Relaxed structures from a DFT study of gaseous FeH2(CO); name: carbonyldihydridoiron

They can include metastable forms and fragments. An ion may have rearranged or come apart. Learned potentials proposed many of the starting structures.

The neutral form of FeH2(CO) (1 C, 1 Fe, 2 H and 1 O atoms, quintet), relaxed in ωB97X-D3(BJ):
5
pbc="F F F"
Fe -0.439 -0.599 -0.356
H -1.978 -0.623 0.2
H 0.436 -1.473 -1.428
C 0.693 0.939 0.549
O 1.288 1.757 1.035

The cation of FeH2(CO) (1 C, 1 Fe, 2 H and 1 O atoms, charge +1, quartet), relaxed in ωB97X-D3(BJ):
5
pbc="F F F"
Fe -0.128 -0.247 -0.09
H -1.239 -1.583 -0.643
H -0.594 -1.714 -1.065
C 0.733 1.319 0.681
O 1.227 2.225 1.116

The anion of FeH2(CO) (1 C, 1 Fe, 2 H and 1 O atoms, charge -1, quartet), relaxed in ωB97X-D3(BJ):
5
pbc="F F F"
Fe -0.394 -0.391 -0.368
H -2.048 -0.344 0.072
H 0.37 -1.294 -1.605
C 0.69 0.672 0.628
O 1.382 1.357 1.272
